Relaxed structures: Ge/CdS on In0.3125Ga0.6875As(110)

Each layer is strained to the substrate's lattice, and an alloy is one quasirandom cell.

Bulk CdS, strained in its (110) plane (CdS), relaxed in r2SCAN+rVV10:
{"group": "Imm2", "cell": {"a": 4.092, "b": 4.206, "c": 5.787}, "sites": [["Cd", "2a", 0, 0, 0.0032], ["S", "2b", 0, 0.5, 0.2468]]}

A superlattice of the two layers (8 Cd, 16 Ge and 8 S atoms), relaxed in r2SCAN:
32
Lattice="4.092 0 0 0 5.787 0 0 0 32.661" pbc="T T T"
Ge 2.046 4.529 0.978
Ge 0 0.128 1.063
Ge 0 1.742 2.941
Ge 2.046 3.157 2.998
Ge 0 0.244 4.916
Ge 2.046 4.608 4.976
Ge 0 1.716 6.9
Ge 2.046 3.141 6.95
Ge 0 0.247 8.881
Ge 2.046 4.609 8.931
Ge 0 1.714 10.857
Ge 2.046 3.138 10.917
Ge 0 0.264 12.837
Ge 2.046 4.635 12.894
Ge 2.046 3.021 14.775
Ge 0 1.634 14.858
S 2.046 4.122 16.837
Cd 0 5.732 16.795
S 0 1.155 19.039
Cd 2.046 2.629 18.952
S 2.046 4.048 21.055
Cd 0 5.534 21.136
S 0 1.161 23.225
Cd 2.046 2.649 23.166
S 2.046 4.055 25.274
Cd 0 5.543 25.333
S 0 1.155 27.444
Cd 2.046 2.641 27.363
S 2.046 4.05 29.46
Cd 0 5.524 29.547
S 0 1.229 31.661
Cd 2.046 2.839 31.704
